Relaxed structures: R-3m Bi(0001) on I4/mmm Gd2BiO2(101)

6 cells of Bi(0001) on 4 of Gd2BiO2(101), with [10-10] along [010]; the film is strained by +3.6% and −0.9% in the plane and −1.5% along its normal. The learned potential PET-MAD placed the film on the substrate, for up to three pairs of terminations. DFT then relaxed up to 6 Å on each side of the interface, with the rest of the substrate held and the rest of the film rigid, and the same atoms of each slab alone.

The interface (Bi52Gd32O32), relaxed in r2SCAN+rVV10:
116
Lattice="-7.7642 0 0 0 -14.058 0 0 0 38.4" pbc="T T F"
Bi -3.888 -10.068 6.611
Bi -0.006 -10.068 6.611
Bi -5.829 -3.039 6.611
Bi -1.947 -3.039 6.611
O -3.886 -13.653 6.754
O -0.004 -13.653 6.754
O -5.827 -6.624 6.754
O -1.945 -6.624 6.754
Gd -5.829 -12.705 7.03
Gd -1.947 -12.705 7.03
Gd -3.888 -5.676 7.03
Gd -0.006 -5.676 7.03
Gd -5.827 -8.084 8.379
Gd -1.945 -8.084 8.379
Gd -3.886 -1.055 8.379
Gd -0.004 -1.055 8.379
O -5.826 -14.054 8.711
O -1.944 -14.054 8.711
O -3.885 -7.025 8.711
O -0.003 -7.025 8.711
Bi -7.76 -10.882 9.607
Bi -3.878 -10.882 9.607
Bi -5.819 -3.853 9.607
Bi -1.937 -3.853 9.607
O -5.825 -7.586 10.563
O -1.943 -7.586 10.563
O -3.884 -0.557 10.563
O -0.001 -0.557 10.563
Gd -5.827 -13.559 10.886
Gd -1.944 -13.559 10.886
Gd -3.886 -6.53 10.886
Gd -0.004 -6.53 10.886
Gd -5.823 -9.215 12.084
Gd -1.941 -9.215 12.084
Gd -3.882 -2.186 12.084
Gd 0 -2.186 12.084
O -3.882 -8.131 12.395
O 0 -8.131 12.395
O -5.823 -1.102 12.395
O -1.941 -1.102 12.395
Bi -3.882 -11.914 13.328
Bi 0 -11.914 13.328
Bi -5.823 -4.885 13.328
Bi -1.941 -4.885 13.328
O -5.823 -8.667 14.261
O -1.941 -8.667 14.261
O -3.882 -1.638 14.261
O 0 -1.638 14.261
Gd -3.882 -7.583 14.572
Gd 0 -7.583 14.572
Gd -5.823 -0.555 14.572
Gd -1.941 -0.555 14.572
Gd -5.81 -10.337 15.759
Gd -1.931 -10.343 15.768
Gd -3.893 -3.313 15.778
Gd -0.01 -3.306 15.763
O -3.867 -9.253 16.123
O -7.757 -9.249 16.123
O -5.828 -2.218 16.126
O -1.956 -2.228 16.121
Bi -5.83 -6.051 17.241
Bi -7.754 -13.102 17.263
Bi -3.855 -13.107 17.288
Bi -1.99 -6.086 17.365
O -5.799 -9.76 17.959
O -1.916 -9.793 17.978
O -3.905 -2.764 17.998
O -0.022 -2.727 17.965
Gd -7.745 -8.745 18.282
Gd -3.855 -8.738 18.292
Gd -5.84 -1.717 18.287
Gd -1.967 -1.671 18.277
Gd -5.788 -11.398 19.399
Gd -0.049 -4.348 19.422
Gd -1.913 -11.368 19.498
Gd -3.877 -4.314 19.549
O -7.707 -10.412 19.807
O -3.851 -10.385 19.809
O -5.879 -3.412 19.821
O -1.967 -3.259 19.821
Bi -5.242 -6.858 22.038
Bi -1.396 -13.771 22.13
Bi -5.158 -1.767 22.056
Bi -1.364 -9.052 22.219
Bi -1.222 -4.598 22.445
Bi -5.213 -11.496 22.578
Bi -4.055 -4.373 23.519
Bi -7.746 -2.005 23.683
Bi -0.204 -11.454 23.822
Bi -3.929 -9.012 23.855
Bi -7.719 -6.918 23.909
Bi -3.869 -13.828 23.964
Bi -6.625 -13.81 26.173
Bi -2.735 -11.432 26.2
Bi -6.609 -9.132 26.205
Bi -2.737 -6.749 26.173
Bi -6.603 -4.413 26.176
Bi -2.724 -2.097 26.184
Bi -1.473 -13.8 27.761
Bi -5.355 -11.457 27.761
Bi -1.473 -9.114 27.761
Bi -5.355 -6.771 27.761
Bi -1.473 -4.428 27.761
Bi -5.355 -2.085 27.761
Bi -4.122 -13.782 30.283
Bi -0.239 -11.439 30.283
Bi -4.122 -9.096 30.283
Bi -0.239 -6.753 30.283
Bi -4.122 -4.41 30.283
Bi -0.239 -2.067 30.283
Bi -6.746 -13.785 31.853
Bi -2.864 -11.442 31.853
Bi -6.746 -9.099 31.853
Bi -2.864 -6.756 31.853
Bi -6.746 -4.413 31.853
Bi -2.864 -2.07 31.853

The strained slab of R-3m Bi(0001) alone (Bi36), relaxed in r2SCAN+rVV10:
36
Lattice="-7.7642 0 0 0 -14.058 0 0 0 23.04" pbc="T T F"
Bi -1.295 -13.803 6.672
Bi -5.178 -11.459 6.671
Bi -1.296 -9.116 6.671
Bi -5.178 -6.774 6.672
Bi -1.296 -4.43 6.673
Bi -5.178 -2.087 6.672
Bi -3.918 -13.802 8.272
Bi -0.037 -11.46 8.272
Bi -3.919 -9.117 8.272
Bi -0.037 -6.774 8.272
Bi -3.919 -4.431 8.272
Bi -0.036 -2.088 8.273
Bi -6.58 -13.801 10.712
Bi -2.698 -11.458 10.712
Bi -6.58 -9.114 10.711
Bi -2.698 -6.771 10.711
Bi -6.58 -4.429 10.711
Bi -2.698 -2.086 10.711
Bi -1.441 -13.802 12.29
Bi -5.323 -11.459 12.29
Bi -1.441 -9.116 12.29
Bi -5.323 -6.773 12.29
Bi -1.441 -4.43 12.29
Bi -5.323 -2.087 12.29
Bi -4.09 -13.784 14.811
Bi -0.207 -11.441 14.811
Bi -4.09 -9.098 14.811
Bi -0.207 -6.755 14.811
Bi -4.09 -4.412 14.811
Bi -0.207 -2.069 14.811
Bi -6.714 -13.787 16.381
Bi -2.832 -11.444 16.381
Bi -6.714 -9.101 16.381
Bi -2.832 -6.758 16.381
Bi -6.714 -4.415 16.381
Bi -2.832 -2.072 16.381

The interface (Bi52Gd32O32), relaxed in r2SCAN+rVV10:
116
Lattice="-7.7642 0 0 0 -14.058 0 0 0 40.32" pbc="T T F"
O -3.886 -13.425 7.26
O -0.004 -13.425 7.26
O -5.827 -6.396 7.26
O -1.945 -6.396 7.26
Gd -5.827 -12.502 7.709
Gd -1.945 -12.502 7.709
Gd -3.886 -5.473 7.709
Gd -0.004 -5.473 7.709
Gd -5.826 -8.006 8.883
Gd -1.944 -8.006 8.883
Gd -3.885 -0.977 8.883
Gd -0.003 -0.977 8.883
O -5.827 -14.021 9.158
O -1.945 -14.021 9.158
O -3.886 -6.992 9.158
O -0.004 -6.992 9.158
Bi -3.898 -10.686 9.769
Bi -0.016 -10.686 9.769
Bi -5.839 -3.657 9.769
Bi -1.957 -3.657 9.769
O -5.825 -7.515 10.997
O -1.943 -7.515 10.997
O -3.884 -0.486 10.997
O -0.002 -0.486 10.997
Gd -5.826 -13.494 11.399
Gd -1.944 -13.494 11.399
Gd -3.885 -6.465 11.399
Gd -0.003 -6.465 11.399
Gd -5.823 -9.215 12.509
Gd -1.941 -9.215 12.509
Gd -3.882 -2.186 12.509
Gd 0 -2.186 12.509
O -3.882 -8.131 12.821
O 0 -8.131 12.821
O -5.823 -1.102 12.821
O -1.941 -1.102 12.821
Bi -3.882 -11.914 13.754
Bi 0 -11.914 13.754
Bi -5.823 -4.885 13.754
Bi -1.941 -4.885 13.754
O -5.823 -8.667 14.686
O -1.941 -8.667 14.686
O -3.882 -1.638 14.686
O 0 -1.638 14.686
Gd -3.882 -7.583 14.998
Gd 0 -7.583 14.998
Gd -5.823 -0.555 14.998
Gd -1.941 -0.555 14.998
Gd -5.825 -10.303 16.263
Gd -1.941 -10.309 16.256
Gd -3.878 -3.275 16.265
Gd 0 -3.279 16.252
O -3.879 -9.218 16.524
O -0.004 -9.214 16.528
O -5.823 -2.184 16.525
O -1.938 -2.177 16.534
Bi -5.818 -5.907 17.509
Bi -3.892 -12.946 17.571
Bi -0.001 -12.945 17.614
Bi -1.945 -5.915 17.591
O -1.94 -9.774 18.417
O -5.826 -9.739 18.413
O -7.762 -2.727 18.407
O -3.876 -2.718 18.424
Gd -3.874 -8.65 18.721
Gd -0.005 -8.636 18.726
Gd -5.824 -1.622 18.719
Gd -1.936 -1.593 18.732
Gd -7.762 -4.043 20.15
Gd -1.939 -11.059 20.195
Gd -5.833 -11.037 20.195
Gd -3.864 -4.017 20.197
O -3.876 -10.071 20.421
O -0.019 -10.054 20.418
O -5.824 -3.058 20.416
O -1.915 -3.027 20.402
Bi -5.773 -6.674 20.488
Bi -7.726 -13.728 20.605
Bi -3.973 -13.711 20.564
Bi -1.938 -6.693 20.551
Bi -2.513 -8.891 23.345
Bi -6.334 -1.848 23.328
Bi -2.419 -13.65 23.465
Bi -6.308 -11.299 23.526
Bi -2.472 -4.266 23.497
Bi -6.385 -6.599 23.633
Bi -1.214 -11.216 24.991
Bi -5.078 -13.659 25.058
Bi -5.032 -8.984 25.106
Bi -1.322 -6.644 25.099
Bi -5.114 -4.152 25.063
Bi -1.124 -1.935 25.05
Bi 0 -13.604 27.43
Bi -3.877 -11.259 27.442
Bi -7.758 -8.923 27.441
Bi -3.88 -6.566 27.445
Bi -7.756 -4.225 27.439
Bi -3.871 -1.895 27.447
Bi -2.62 -13.608 29.023
Bi -6.502 -11.265 29.023
Bi -2.62 -8.922 29.023
Bi -6.502 -6.579 29.023
Bi -2.62 -4.236 29.023
Bi -6.502 -1.893 29.023
Bi -5.269 -13.589 31.544
Bi -1.387 -11.246 31.544
Bi -5.269 -8.903 31.544
Bi -1.387 -6.56 31.544
Bi -5.269 -4.217 31.544
Bi -1.387 -1.874 31.544
Bi -0.129 -13.593 33.114
Bi -4.011 -11.25 33.114
Bi -0.129 -8.907 33.114
Bi -4.011 -6.564 33.114
Bi -0.129 -4.221 33.114
Bi -4.011 -1.878 33.114

The interface (Bi52Gd32O32), relaxed in r2SCAN+rVV10:
116
Lattice="-7.7642 0 0 0 -14.058 0 0 0 40.32" pbc="T T F"
O -3.882 -7.663 7.404
O 0 -7.663 7.404
O -5.823 -0.634 7.404
O -1.941 -0.634 7.404
Gd -5.821 -8.615 7.469
Gd -1.939 -8.615 7.469
Gd -7.762 -1.586 7.469
Gd -3.88 -1.586 7.469
Bi -3.887 -11.106 8.754
Bi -0.005 -11.106 8.754
Bi -5.828 -4.077 8.754
Bi -1.946 -4.077 8.754
O -5.824 -7.757 9.374
O -1.942 -7.757 9.374
O -3.883 -0.728 9.374
O -0.001 -0.728 9.374
Gd -5.825 -13.738 9.528
Gd -1.943 -13.738 9.528
Gd -3.884 -6.709 9.528
Gd -0.002 -6.709 9.528
Gd -5.824 -9.262 11.03
Gd -1.942 -9.262 11.03
Gd -3.883 -2.233 11.03
Gd -0.001 -2.233 11.03
O -3.883 -8.133 11.238
O -0.001 -8.133 11.238
O -5.824 -1.104 11.238
O -1.942 -1.104 11.238
Bi -3.882 -11.914 12.173
Bi 0 -11.914 12.173
Bi -5.823 -4.885 12.173
Bi -1.941 -4.885 12.173
O -5.823 -8.667 13.106
O -1.941 -8.667 13.106
O -3.882 -1.638 13.106
O 0 -1.638 13.106
Gd -3.882 -7.583 13.418
Gd 0 -7.583 13.418
Gd -5.823 -0.555 13.418
Gd -1.941 -0.555 13.418
Gd -5.823 -10.287 14.66
Gd -1.941 -10.287 14.66
Gd -3.882 -3.258 14.66
Gd 0 -3.258 14.66
O -3.882 -9.203 14.972
O 0 -9.203 14.972
O -5.823 -2.174 14.972
O -1.941 -2.174 14.972
Bi -7.762 -12.884 15.685
Bi -5.808 -5.877 15.819
Bi -1.95 -5.864 15.755
Bi -3.89 -12.922 15.893
O -5.829 -9.699 16.831
O -1.933 -9.699 16.831
O -3.877 -2.669 16.837
O -0.003 -2.662 16.832
Gd -3.878 -8.559 17.07
Gd 0 -8.553 17.085
Gd -5.828 -1.525 17.078
Gd -1.936 -1.525 17.089
Gd -0.002 -4.144 18.543
Gd -1.933 -11.153 18.575
Gd -5.83 -11.145 18.575
Gd -3.871 -4.103 18.573
O -3.88 -10.091 18.681
O 0 -10.052 18.737
O -5.822 -3.043 18.711
O -1.935 -3.02 18.749
Bi -3.901 -13.774 19.259
Bi -5.8 -6.74 19.316
Bi -1.936 -6.746 19.391
Bi -0.023 -13.795 19.501
O -5.802 -10.258 20.649
O -1.957 -10.28 20.643
O -7.748 -3.356 20.625
Gd -3.883 -9.218 20.671
O -3.885 -3.227 20.681
Gd -5.844 -2.252 20.726
Gd -0.013 -9.306 20.781
Gd -1.874 -2.294 20.802
Bi -3.437 -13.932 23.05
Bi -3.393 -4.842 23.043
Bi -7.329 -11.682 23.237
Bi -7.368 -6.859 23.154
Bi -7.322 -2.114 23.617
Bi -3.392 -9.244 23.809
Bi -2.388 -2.356 24.706
Bi -5.94 -4.644 24.797
Bi -5.922 -13.82 24.933
Bi -2.099 -11.758 24.944
Bi -6.241 -9.238 24.875
Bi -2.081 -6.798 25.031
Bi -0.946 -13.959 27.282
Bi -4.829 -11.591 27.294
Bi -0.952 -9.288 27.281
Bi -4.837 -6.918 27.271
Bi -0.939 -4.574 27.286
Bi -4.829 -2.246 27.282
Bi -3.576 -13.953 28.86
Bi -7.458 -11.61 28.86
Bi -3.576 -9.267 28.86
Bi -7.458 -6.924 28.86
Bi -3.576 -4.581 28.86
Bi -7.458 -2.238 28.86
Bi -6.224 -13.934 31.381
Bi -2.342 -11.591 31.381
Bi -6.224 -9.248 31.381
Bi -2.342 -6.905 31.381
Bi -6.224 -4.562 31.381
Bi -2.342 -2.219 31.381
Bi -1.084 -13.938 32.952
Bi -4.966 -11.595 32.952
Bi -1.084 -9.252 32.952
Bi -4.966 -6.909 32.952
Bi -1.084 -4.566 32.952
Bi -4.966 -2.223 32.952
